Relaxed structures from a DFT study of these cases:
- HfCl4 adsorbed on a full inhibitor layer of butanethiol (bound by BuSH → C4H9S* + ½ H2; 5.9 per nm²) on bare Mo(110)
- the reaction [C4H9S]* + HfCl4 → Cl* + [C4H9S]HfCl3 at a full inhibitor layer of butanethiol (bound by BuSH → C4H9S* + ½ H2; 5.9 per nm²) on bare Mo(110)
- the reaction HfCl4 → HfCl3* + Cl* at a full inhibitor layer of butanethiol (bound by BuSH → C4H9S* + ½ H2; 5.9 per nm²) on bare Mo(110)
- HfCl4 adsorbed on a full inhibitor layer of butanethiol (bound by BuSH → C4H9S* + ½ H2; 5.9 per nm²), less one molecule per cell, on bare Mo(110)
- the reaction [C4H9S]* + HfCl4 → Cl* + [C4H9S]HfCl3* at a full inhibitor layer of butanethiol (bound by BuSH → C4H9S* + ½ H2; 5.9 per nm²), less one molecule per cell, on bare Mo(110)

They can include metastable forms and reference structures, such as a clean host or a free molecule. Learned potentials proposed many of the starting structures, and made any amorphous part.

A slab (C32Cl4H72HfMo88S8), relaxed in r2SCAN+rVV10 with the first 44 atoms held:
205
Lattice="12.9631 0 0 -6.1003 11.8623 0 0 0 32.5" pbc="T T F"
Mo 6.482 0 6
Mo 9.15 0.539 6
Mo 11.819 1.078 6
Mo 1.525 1.618 6
Mo 4.194 2.157 6
Mo 6.863 2.696 6
Mo 9.532 3.235 6
Mo -0.762 3.774 6
Mo 1.906 4.314 6
Mo 4.575 4.853 6
Mo 7.244 5.392 6
Mo -3.05 5.931 6
Mo -0.381 6.47 6
Mo 2.288 7.01 6
Mo 4.957 7.549 6
Mo 7.625 8.088 6
Mo -2.669 8.627 6
Mo 0 9.166 6
Mo 2.669 9.706 6
Mo 5.338 10.245 6
Mo -4.957 10.784 6
Mo -2.288 11.323 6
Mo 0 0 8.223
Mo 2.669 0.539 8.223
Mo 5.338 1.078 8.223
Mo 8.007 1.618 8.223
Mo 10.676 2.157 8.223
Mo 0.381 2.696 8.223
Mo 3.05 3.235 8.223
Mo 5.719 3.774 8.223
Mo 8.388 4.314 8.223
Mo -1.906 4.853 8.223
Mo 0.763 5.392 8.223
Mo 3.431 5.931 8.223
Mo 6.1 6.47 8.223
Mo 8.769 7.01 8.223
Mo -1.525 7.549 8.223
Mo 1.144 8.088 8.223
Mo 3.813 8.627 8.223
Mo 6.482 9.166 8.223
Mo -3.813 9.706 8.223
Mo -1.144 10.245 8.223
Mo 1.525 10.784 8.223
Mo 4.194 11.323 8.223
Mo 11.805 1.092 10.44
Mo 1.541 1.616 10.432
Mo 6.852 2.707 10.44
Mo -0.774 3.751 10.441
Mo 1.887 4.327 10.428
Mo 4.556 4.863 10.444
Mo 7.253 5.402 10.432
Mo 2.307 6.995 10.435
Mo 7.625 8.093 10.445
Mo 0.005 9.166 10.447
Mo 5.354 10.24 10.437
Mo -4.955 10.786 10.447
Mo -2.3 11.339 10.413
Mo 6.507 0.008 10.497
Mo 9.142 0.513 10.464
Mo 4.195 2.163 10.46
Mo 9.529 3.23 10.505
Mo -3.042 5.952 10.462
Mo -0.399 6.453 10.499
Mo 4.967 7.557 10.46
Mo -2.654 8.624 10.455
Mo 2.664 9.711 10.468
Mo 0.012 0.014 12.599
Mo 2.66 0.54 12.613
Mo 5.297 1.062 12.629
Mo 10.667 2.152 12.64
Mo 0.401 2.707 12.58
Mo 5.736 3.789 12.564
Mo 8.399 4.352 12.613
Mo 0.815 5.412 12.589
Mo 3.419 5.897 12.589
Mo 6.13 6.511 12.628
Mo 8.729 7.009 12.613
Mo 1.167 8.02 12.579
Mo 3.867 8.639 12.613
Mo 6.493 9.185 12.621
Mo -3.798 9.743 12.598
Mo -1.206 10.265 12.566
Mo 4.196 11.297 12.608
Mo 3.061 3.247 12.651
Mo 7.974 1.613 12.79
Mo -1.926 4.88 12.776
Mo -1.484 7.59 12.751
Mo 1.465 10.713 12.776
S 0.024 9.224 14.33
S 8.881 0.093 14.434
S -1.016 3.239 14.416
S 7.198 3.304 14.399
S -5.328 10.472 14.429
S 3.727 1.757 14.463
S -2.745 6.429 14.476
S 4.603 7.159 14.475
H 3.742 5.081 15.378
C 3.693 6.116 15.736
H 2.651 6.445 15.699
H 5.794 9.815 15.818
H 1.855 1.197 15.853
H 12.102 1.524 16.017
C 2.914 1.339 16.088
C -1.073 2.59 16.146
H -1.007 6.673 16.091
C 0.018 9.562 16.148
C 6.841 10.02 16.054
H -2.658 11.127 16.071
C 7.416 3.735 16.176
H 7.285 4.821 16.22
C -2.093 6.769 16.177
H 7.336 7.939 16.184
H 0.153 10.643 16.212
C 8.747 0.424 16.257
H 8.848 1.507 16.34
H 8.454 3.509 16.439
H -2.349 7.814 16.372
H 7.728 0.154 16.544
H 10.866 2.703 16.513
H 2.059 8.994 16.486
H -0.989 9.332 16.495
H 0.917 3.269 16.559
H 6.389 1.935 16.721
H 3.025 2.231 16.713
H 6.892 10.933 16.657
H 4.678 11.763 16.669
C 3.519 0.122 16.752
H 0.897 7.729 16.847
C 7.496 8.856 16.765
H -4.382 9.011 16.816
H 4.589 0.295 16.923
H 5.417 3.378 16.852
H 10.466 4.811 16.938
C 1.072 8.809 16.927
C 6.422 2.983 17.038
C -0.058 3.252 17.057
H 5.346 5.98 17.101
C 4.284 6.252 17.121
H 3.535 10.505 17.091
C 3.689 11.59 17.103
H -0.334 4.298 17.228
C -2.667 5.852 17.232
H 9.211 5.986 17.284
H 4.233 7.297 17.444
H 3.619 4.323 17.785
H -4.322 11.447 17.892
C 3.543 5.365 18.116
H 2.473 5.606 18.085
H 5.832 8.659 18.109
C -3.267 11.672 18.081
H 0.36 1.479 18.186
C 6.924 8.713 18.175
H -2.622 9.604 18.222
C 0.038 2.507 18.385
H 7.24 6.58 18.395
C 1.041 9.235 18.393
C 9.762 0.256 18.537
H 9.915 1.342 18.51
C 6.758 3.05 18.523
H -0.96 5.999 18.54
H 1.18 10.321 18.45
C -2.051 6.1 18.607
H 2.846 0.705 18.715
H 7.771 2.659 18.677
H 7.145 9.625 18.742
H -0.96 2.429 18.83
H 6.789 4.097 18.847
H 3.088 8.69 18.849
H 0.043 9.036 18.798
C -2.624 10.514 18.83
H -2.234 7.139 18.907
C 7.452 7.507 18.935
H 8.765 0.104 18.967
H 2.01 3.169 18.993
H 5.715 11.634 19.024
H 5.779 1.204 19.091
H 8.534 7.573 19.068
H -1.585 10.742 19.083
H 4.748 2.628 19.23
C 2.083 8.532 19.247
H 1.901 7.456 19.269
C 5.769 2.262 19.371
C 0.988 3.155 19.38
H 10.55 4.109 19.374
C 4.714 11.478 19.431
C 4.065 5.498 19.537
H 4.558 10.401 19.518
H 0.699 4.19 19.587
H 5.125 5.247 19.6
C -2.596 5.147 19.662
H 9.288 5.27 19.779
H -3.154 10.291 19.759
H 3.945 6.516 19.911
H 6.998 7.425 19.925
H 3.526 4.817 20.204
H 1 2.617 20.329
H 2.069 8.889 20.278
H 10.792 0.04 20.437
H 5.999 2.331 20.436
H -2.13 5.311 20.636
Cl 1.322 6.033 22.079
Cl 3.392 2.841 22.392
Cl 5.073 6.236 22.838
Hf 3.126 5.021 23.12
Cl 2.673 4.948 25.375

A slab (C32Cl4H72HfMo88S8), relaxed in r2SCAN+rVV10 with the first 44 atoms held:
205
Lattice="12.9631 0 0 -6.1003 11.8623 0 0 0 32.5" pbc="T T F"
Mo 6.482 0 6
Mo 9.15 0.539 6
Mo 11.819 1.078 6
Mo 1.525 1.618 6
Mo 4.194 2.157 6
Mo 6.863 2.696 6
Mo 9.532 3.235 6
Mo -0.762 3.774 6
Mo 1.906 4.314 6
Mo 4.575 4.853 6
Mo 7.244 5.392 6
Mo -3.05 5.931 6
Mo -0.381 6.47 6
Mo 2.288 7.01 6
Mo 4.957 7.549 6
Mo 7.625 8.088 6
Mo -2.669 8.627 6
Mo 0 9.166 6
Mo 2.669 9.706 6
Mo 5.338 10.245 6
Mo -4.957 10.784 6
Mo -2.288 11.323 6
Mo 0 0 8.223
Mo 2.669 0.539 8.223
Mo 5.338 1.078 8.223
Mo 8.007 1.618 8.223
Mo 10.676 2.157 8.223
Mo 0.381 2.696 8.223
Mo 3.05 3.235 8.223
Mo 5.719 3.774 8.223
Mo 8.388 4.314 8.223
Mo -1.906 4.853 8.223
Mo 0.763 5.392 8.223
Mo 3.431 5.931 8.223
Mo 6.1 6.47 8.223
Mo 8.769 7.01 8.223
Mo -1.525 7.549 8.223
Mo 1.144 8.088 8.223
Mo 3.813 8.627 8.223
Mo 6.482 9.166 8.223
Mo -3.813 9.706 8.223
Mo -1.144 10.245 8.223
Mo 1.525 10.784 8.223
Mo 4.194 11.323 8.223
Mo 9.157 0.537 10.446
Mo 11.81 1.091 10.418
Mo 9.484 3.237 10.436
Mo -0.763 3.762 10.431
Mo 1.903 4.324 10.434
Mo 4.547 4.861 10.433
Mo 7.249 5.367 10.419
Mo -3.04 5.933 10.437
Mo 7.594 8.106 10.401
Mo 2.682 9.719 10.439
Mo -4.943 10.771 10.432
Mo -2.28 11.342 10.447
Mo 6.497 0.013 10.47
Mo 1.515 1.609 10.503
Mo 4.185 2.152 10.479
Mo 6.855 2.711 10.461
Mo -0.372 6.482 10.467
Mo 2.293 7.025 10.485
Mo 4.953 7.548 10.476
Mo -2.636 8.62 10.461
Mo -0.006 9.164 10.472
Mo 5.351 10.25 10.501
Mo 10.678 2.178 12.534
Mo -1.909 4.826 12.518
Mo 8.738 6.994 12.494
Mo -3.759 9.687 12.524
Mo 5.296 1.022 12.636
Mo 3.081 3.22 12.629
Mo 5.758 3.814 12.599
Mo 0.773 5.36 12.61
Mo 6.084 6.465 12.566
Mo 1.173 8.081 12.589
Mo 1.519 10.812 12.596
Mo 4.172 11.329 12.627
Mo 12.935 0.02 12.725
Mo 2.673 0.488 12.688
Mo 0.393 2.724 12.652
Mo 8.419 4.375 12.724
Mo 3.393 5.812 12.741
Mo 3.865 8.648 12.688
Mo 6.552 9.203 12.734
Mo -1.047 10.184 12.658
Mo 8.01 1.65 12.763
Mo -1.593 7.516 12.812
S 11.992 1.564 14.381
S 9.836 6.043 14.376
S 5.475 7.832 14.4
S -5.082 10.499 14.427
S 8.675 0.07 14.487
S 3.758 1.77 14.477
S 7.151 3.257 14.475
S -0.759 8.832 14.781
Cl 2.412 8.807 14.838
Cl 0.216 4.514 15.064
Hf 0.957 6.841 15.12
Cl 3.225 5.655 15.279
H -3.66 7.826 15.836
H -1.49 10.832 15.779
H 1.98 1.069 15.931
C 9.266 6.749 16.009
H -2.726 9.598 16.01
H 6.115 10.348 16.025
H 1.21 10.638 15.996
C 2.993 1.419 16.14
H 10.94 3.738 16.125
H 8.22 6.449 16.065
C -1.661 9.803 16.109
C 7.135 10.73 16.124
C 1.717 11.595 16.101
H 7.067 0.519 16.195
C 11.809 1.774 16.215
H 9.784 2.422 16.163
C 7.333 3.873 16.222
H 6.686 4.752 16.223
C 5.74 7.547 16.218
H -5.873 11.808 16.198
H 8.369 4.192 16.341
H 5.78 6.458 16.266
H 6.735 7.943 16.415
H 3.569 0.598 16.571
H 11.542 0.792 16.605
H -0.17 2.067 16.589
C 10.732 2.77 16.584
H 2.314 3.395 16.628
H 6.014 2.352 16.984
C 2.99 2.639 17.038
H 3.983 3.103 17.044
H 3.723 7.706 16.955
H 3.558 10.931 16.967
H -1.868 6.596 17.138
C -2.925 6.327 17.235
C 4.722 8.051 17.22
H 4.69 9.145 17.236
C 2.724 11.591 17.232
H 9.251 0.729 17.335
C 6.913 2.895 17.3
H 10.005 5.242 17.334
H 7.969 9.116 17.314
C -5.103 10.202 17.337
H -4.093 10.618 17.359
H 7.698 2.151 17.453
H -0.029 9.472 17.463
C -1.116 9.574 17.504
Cl 0.864 6.852 17.587
H -1.471 8.621 17.9
C 10.65 2.905 18.109
H -0.937 11.612 18.168
H -0.861 4.524 18.275
H 9.753 3.479 18.368
H -3.457 8.05 18.408
H -2.528 10.941 18.418
H 1.595 1.811 18.453
C 2.58 2.295 18.467
H 5.794 4.302 18.469
H 5.134 6.413 18.532
C -3.512 6.96 18.496
H 1.94 10.071 18.535
C -1.464 10.7 18.476
H 10.505 1.914 18.552
H -0.198 2.93 18.602
C 6.63 3.609 18.619
H 8.382 6.715 18.558
C 5.078 7.505 18.603
H 6.093 10.229 18.569
C 7.114 10.623 18.607
C 2.13 11.15 18.566
H -5.945 11.715 18.616
C -1.082 3.555 18.73
H 1.158 11.631 18.707
H 3.27 1.548 18.878
H 7.493 4.229 18.893
H 6.081 7.844 18.891
H 1.876 4.29 18.951
C 2.543 3.528 19.361
H 3.538 3.976 19.437
H 3.069 7.53 19.4
H 5.448 2.014 19.484
H 4.054 11.148 19.58
C 6.305 2.64 19.746
H -1.73 6.726 19.705
C 4.065 7.886 19.673
C 3.03 11.496 19.746
H -1.213 3.709 19.802
C -2.801 6.519 19.767
H 4.01 8.969 19.796
H 9.179 0.715 19.895
H 7.149 1.975 19.947
H 10.044 5.445 19.929
H 7.888 9.07 19.913
C -5.169 10.158 19.888
C -1.115 10.345 19.916
H -0.068 10.049 20.007
H -4.164 10.578 19.977
H -1.722 9.504 20.259
H 2.208 3.285 20.371
H -3.199 7.034 20.644
H 4.33 7.455 20.64
H -1.291 11.186 20.592
H 6.064 3.165 20.672
H 2.669 11.047 20.673
H 7.226 10.464 20.768

A slab (C32Cl4H72HfMo88S8), relaxed in r2SCAN+rVV10 with the first 44 atoms held:
205
Lattice="12.9631 0 0 -6.1003 11.8623 0 0 0 32.5" pbc="T T F"
Mo 6.482 0 6
Mo 9.15 0.539 6
Mo 11.819 1.078 6
Mo 1.525 1.618 6
Mo 4.194 2.157 6
Mo 6.863 2.696 6
Mo 9.532 3.235 6
Mo -0.762 3.774 6
Mo 1.906 4.314 6
Mo 4.575 4.853 6
Mo 7.244 5.392 6
Mo -3.05 5.931 6
Mo -0.381 6.47 6
Mo 2.288 7.01 6
Mo 4.957 7.549 6
Mo 7.625 8.088 6
Mo -2.669 8.627 6
Mo 0 9.166 6
Mo 2.669 9.706 6
Mo 5.338 10.245 6
Mo -4.957 10.784 6
Mo -2.288 11.323 6
Mo 0 0 8.223
Mo 2.669 0.539 8.223
Mo 5.338 1.078 8.223
Mo 8.007 1.618 8.223
Mo 10.676 2.157 8.223
Mo 0.381 2.696 8.223
Mo 3.05 3.235 8.223
Mo 5.719 3.774 8.223
Mo 8.388 4.314 8.223
Mo -1.906 4.853 8.223
Mo 0.763 5.392 8.223
Mo 3.431 5.931 8.223
Mo 6.1 6.47 8.223
Mo 8.769 7.01 8.223
Mo -1.525 7.549 8.223
Mo 1.144 8.088 8.223
Mo 3.813 8.627 8.223
Mo 6.482 9.166 8.223
Mo -3.813 9.706 8.223
Mo -1.144 10.245 8.223
Mo 1.525 10.784 8.223
Mo 4.194 11.323 8.223
Mo 6.518 0.019 10.438
Mo 11.801 1.094 10.44
Mo -0.758 3.764 10.434
Mo 1.909 4.336 10.436
Mo 7.251 5.374 10.418
Mo -3.045 5.927 10.434
Mo 2.292 7.016 10.443
Mo 7.589 8.102 10.414
Mo -2.66 8.595 10.419
Mo -4.956 10.773 10.427
Mo 9.155 0.535 10.453
Mo 1.521 1.602 10.505
Mo 4.181 2.154 10.472
Mo 6.852 2.715 10.462
Mo 9.492 3.226 10.458
Mo 4.565 4.858 10.454
Mo -0.377 6.482 10.465
Mo 4.946 7.558 10.492
Mo -0.012 9.166 10.464
Mo 2.667 9.699 10.453
Mo 5.353 10.248 10.491
Mo -2.27 11.33 10.464
Mo -1.928 4.832 12.535
Mo 8.732 6.992 12.536
Mo -3.755 9.654 12.507
Mo -1.11 10.241 12.55
Mo 5.3 1.048 12.617
Mo 10.694 2.181 12.597
Mo 0.426 2.755 12.627
Mo 3.068 3.193 12.624
Mo 5.755 3.824 12.597
Mo 0.808 5.396 12.628
Mo 6.105 6.505 12.585
Mo 1.486 10.792 12.605
Mo 4.155 11.291 12.598
Mo 12.888 0.067 12.74
Mo 2.631 0.453 12.723
Mo 8.402 4.358 12.688
Mo 3.413 5.867 12.722
Mo -1.573 7.518 12.727
Mo 1.121 8.117 12.662
Mo 3.768 8.591 12.688
Mo 6.542 9.234 12.744
Mo 8.018 1.649 12.783
S -4.961 10.587 14.35
S 8.743 0.048 14.438
S -0.826 1.669 14.426
S 3.838 1.698 14.425
S -2.996 6.122 14.389
S 5.485 7.896 14.42
S 7.192 3.253 14.522
S -0.311 8.231 14.716
Cl 0.407 4.831 15.037
Cl 3.715 5.345 15.22
Hf 1.827 6.896 15.227
H -0.216 10.59 15.345
H -1.824 9.889 15.57
C -0.756 9.728 15.752
H -3.015 7.909 15.949
Cl 2.805 8.97 15.941
H 8.882 4.139 15.993
H 7.177 7.754 16.039
C 7.811 3.986 16.126
H 7.322 4.961 16.149
C -3.192 6.843 16.108
C 6.123 7.494 16.132
C -5.329 10.895 16.137
C 8.16 0.02 16.197
H 0.988 0.093 16.24
C 3.827 1.324 16.246
H 6.022 6.408 16.151
H 6.552 10.754 16.202
H 7.499 0.881 16.278
C -0.637 1.876 16.254
H 8.712 6.696 16.319
H 1.475 10.974 16.282
H 3.052 0.573 16.413
H 4.799 0.861 16.426
H 0.407 2.152 16.415
H -1.352 3.878 16.449
H 10.359 2.655 16.5
H 12.128 0.897 16.688
C 11.374 2.89 16.836
H 4.395 3.299 16.824
H 2.674 3.042 16.86
H 3.979 11.203 16.866
H -1.285 6.411 17.032
C 3.632 2.563 17.093
H -3.513 10.185 17.053
C 9.282 0.005 17.217
C -2.353 6.281 17.23
H 8.106 9.068 17.202
C -0.449 9.449 17.213
C -4.594 10.127 17.211
H 9.721 0.999 17.32
H -2.529 5.208 17.319
H 0.609 9.199 17.32
H 8.156 2.312 17.421
H 6.473 2.817 17.356
C 7.505 3.186 17.377
H 4.408 7.927 17.354
C 5.484 8.085 17.37
H 5.637 9.169 17.415
H -0.984 8.548 17.519
Cl 1.504 6.483 17.666
H -0.198 11.474 17.91
H -1.837 10.888 18.053
C -0.79 10.589 18.168
C 11.459 2.878 18.364
H -2.697 8.037 18.436
H 2.319 10.342 18.431
H 0.155 4.279 18.488
C 3.725 2.271 18.588
C 7.727 4.005 18.645
H 8.716 4.473 18.603
H 5.749 6.35 18.567
C -2.739 6.949 18.552
C 6.031 7.406 18.621
H 7.126 7.434 18.634
C -4.965 10.745 18.563
C 2.678 11.367 18.569
H -4.676 11.803 18.555
H 11.225 1.873 18.727
H 0.634 2.591 18.652
H 7.007 4.825 18.678
H 6.907 10.738 18.662
H 4.652 1.722 18.795
H 10.678 3.533 18.765
H 9.175 6.718 18.774
H 7.913 0.1 18.884
H 2.909 1.602 18.887
C -0.147 3.314 18.902
H 2.776 4.126 19.194
H 4.532 4.193 19.17
H 4.654 10.901 19.316
C 3.679 3.551 19.411
H -0.804 6.729 19.502
C -0.523 10.197 19.616
C -1.856 6.522 19.716
H -3.25 10.104 19.728
C 3.74 11.394 19.657
H -4.622 9.001 19.81
H 0.521 9.912 19.757
C -4.339 10.054 19.765
H 10.099 0.553 19.944
H 8.379 2.376 19.916
C 7.615 3.157 19.904
H -1.946 5.45 19.905
H 4.381 8.001 19.885
C 5.473 8.002 19.906
H -1.13 9.338 19.907
H 6.639 2.669 19.962
H -0.165 3.404 19.99
H 5.805 9.033 20.042
H -0.747 11.018 20.301
H 3.708 3.345 20.483
H -2.133 7.045 20.634
H 3.402 10.874 20.555
H -4.661 10.526 20.695
H 7.74 3.761 20.805
H 5.795 7.433 20.78

A slab (C32H72Mo88S8), relaxed in r2SCAN+rVV10 with the first 44 atoms held:
200
Lattice="12.9631 0 0 -6.1003 11.8623 0 0 0 27.5" pbc="T T F"
Mo 6.482 0 6
Mo 9.15 0.539 6
Mo 11.819 1.078 6
Mo 1.525 1.618 6
Mo 4.194 2.157 6
Mo 6.863 2.696 6
Mo 9.532 3.235 6
Mo -0.762 3.774 6
Mo 1.906 4.314 6
Mo 4.575 4.853 6
Mo 7.244 5.392 6
Mo -3.05 5.931 6
Mo -0.381 6.47 6
Mo 2.288 7.01 6
Mo 4.957 7.549 6
Mo 7.625 8.088 6
Mo -2.669 8.627 6
Mo 0 9.166 6
Mo 2.669 9.706 6
Mo 5.338 10.245 6
Mo -4.957 10.784 6
Mo -2.288 11.323 6
Mo 0 0 8.223
Mo 2.669 0.539 8.223
Mo 5.338 1.078 8.223
Mo 8.007 1.618 8.223
Mo 10.676 2.157 8.223
Mo 0.381 2.696 8.223
Mo 3.05 3.235 8.223
Mo 5.719 3.774 8.223
Mo 8.388 4.314 8.223
Mo -1.906 4.853 8.223
Mo 0.763 5.392 8.223
Mo 3.431 5.931 8.223
Mo 6.1 6.47 8.223
Mo 8.769 7.01 8.223
Mo -1.525 7.549 8.223
Mo 1.144 8.088 8.223
Mo 3.813 8.627 8.223
Mo 6.482 9.166 8.223
Mo -3.813 9.706 8.223
Mo -1.144 10.245 8.223
Mo 1.525 10.784 8.223
Mo 4.194 11.323 8.223
Mo 1.89 4.327 10.421
Mo -3.053 5.958 10.449
Mo 2.299 6.985 10.389
Mo 7.607 8.103 10.433
Mo -0.004 9.157 10.437
Mo -2.31 11.339 10.432
Mo 0.404 11.839 10.422
Mo 9.129 0.516 10.462
Mo 11.793 1.082 10.451
Mo 1.508 1.593 10.471
Mo 4.204 2.17 10.458
Mo 6.863 2.68 10.482
Mo 9.529 3.241 10.462
Mo -0.771 3.788 10.453
Mo 4.583 4.849 10.471
Mo 7.224 5.369 10.507
Mo -0.38 6.473 10.473
Mo 4.96 7.549 10.463
Mo -2.662 8.604 10.461
Mo 2.674 9.693 10.465
Mo 5.354 10.267 10.474
Mo -4.936 10.796 10.464
Mo 5.324 1.031 12.549
Mo 10.663 2.114 12.547
Mo 2.999 3.229 12.54
Mo -1.159 10.241 12.547
Mo 7.948 1.581 12.637
Mo 0.357 2.693 12.617
Mo 8.463 4.342 12.604
Mo -1.876 4.815 12.617
Mo 0.837 5.442 12.623
Mo 3.425 5.872 12.616
Mo 6.196 6.582 12.631
Mo 1.178 8.045 12.572
Mo 3.841 8.633 12.564
Mo 6.459 9.146 12.616
Mo -3.831 9.699 12.563
Mo 8.798 6.987 12.696
Mo -1.528 7.585 12.741
Mo 1.504 10.788 12.676
Mo 4.115 11.273 12.658
Mo -0.03 0.063 12.767
Mo 2.7 0.569 12.771
Mo 5.659 3.726 13.023
S 4.098 2.058 14.348
S 0.188 9.3 14.332
S -0.317 4.25 14.393
S 4.951 5.631 14.434
S -4.573 11.076 14.431
S 7.537 3.17 14.521
S 11.293 0.033 14.675
S -2.852 6.838 14.735
H 10.419 2.336 15.063
C 11.009 1.596 15.625
H -2.621 9.074 15.676
H -0.958 2.017 15.775
H 7.832 5.153 15.801
H 2.62 9.39 15.828
C 8.091 4.115 16.024
H 9.182 4.05 16.031
H 0.091 5.943 16.015
C -3.099 8.154 16.027
H 1.188 0.809 16.138
H 2.032 4.32 16.149
C -0.042 4.864 16.122
H -4.175 8.33 16.089
C 0.515 9.116 16.15
C 4.172 2.02 16.197
C 4.672 5.974 16.228
C -4.587 11.628 16.203
H 6.116 1.125 16.286
H 3.624 6.278 16.291
H 0.477 8.037 16.318
H 5.403 7.991 16.397
H -1.296 11.834 16.371
H 4.501 3.021 16.479
H 1.817 10.78 16.528
H -3.545 11.598 16.528
H 3.15 1.886 16.553
H 6.637 6.766 16.598
C 1.855 9.686 16.558
H 6.545 10.581 16.581
C 5.122 0.962 16.72
H -0.973 4.682 16.666
H 4.782 5.013 16.734
H -0.319 9.586 16.677
H 9.276 1.132 16.817
C 1.148 4.209 16.789
C 5.595 7.007 16.84
H 0.969 3.129 16.883
C 10.356 1.264 16.954
C -5.494 10.818 17.115
H 6.369 3.641 17.199
H -1.473 7.37 17.18
H 10.737 0.298 17.297
C 7.458 3.63 17.312
C -2.513 7.671 17.343
H -5.012 9.87 17.362
H 7.732 2.586 17.501
H 10.219 3.276 17.71
H -3.038 6.763 17.667
H 4.307 9.848 17.802
H 2.438 8.112 17.888
C 2.25 9.19 17.949
C 10.645 2.318 18.017
H -0.226 0.661 18.104
H -1.235 2.485 18.069
H 1.64 5.874 18.057
H -2.179 9.67 18.075
C 5.188 1.005 18.246
C 1.406 4.808 18.171
H 7.607 5.537 18.282
H 7.217 0.262 18.424
H 3.467 4.157 18.37
C 5.399 7.034 18.356
C -5.834 11.59 18.391
C 7.833 4.494 18.515
C -2.558 8.713 18.456
C 3.469 9.908 18.504
H 5.41 2.028 18.565
H 4.38 7.359 18.583
H 1.41 9.309 18.642
H -0.119 10.88 18.581
H 2.164 0.706 18.746
H 4.203 0.768 18.659
H 8.913 4.454 18.682
H 5.475 6.011 18.738
H -3.597 8.898 18.746
H 6.321 8.952 18.743
H 3.25 10.965 18.663
C 6.222 0.054 18.827
H 0.482 4.765 18.759
C 2.528 4.11 18.928
H 7.425 7.591 18.893
H 6.39 11.025 18.968
H 2.295 3.055 19.089
C 6.399 7.92 19.081
C 1.463 0.056 19.271
H 9.058 1.703 19.362
C 10.128 1.922 19.392
H -0.704 8.125 19.407
H 3.793 9.486 19.457
H -4.095 11.017 19.567
H 10.635 1.021 19.748
H 6.021 4.128 19.66
C -1.752 8.286 19.675
C 7.106 4.078 19.788
H 6.276 0.133 19.915
H 2.699 4.569 19.904
H 10.286 2.71 20.13
H 7.352 3.051 20.066
H -2.133 7.347 20.085
H 1.153 0.577 20.18
H 6.237 7.906 20.161
H -1.783 9.036 20.469
H 7.371 4.724 20.628
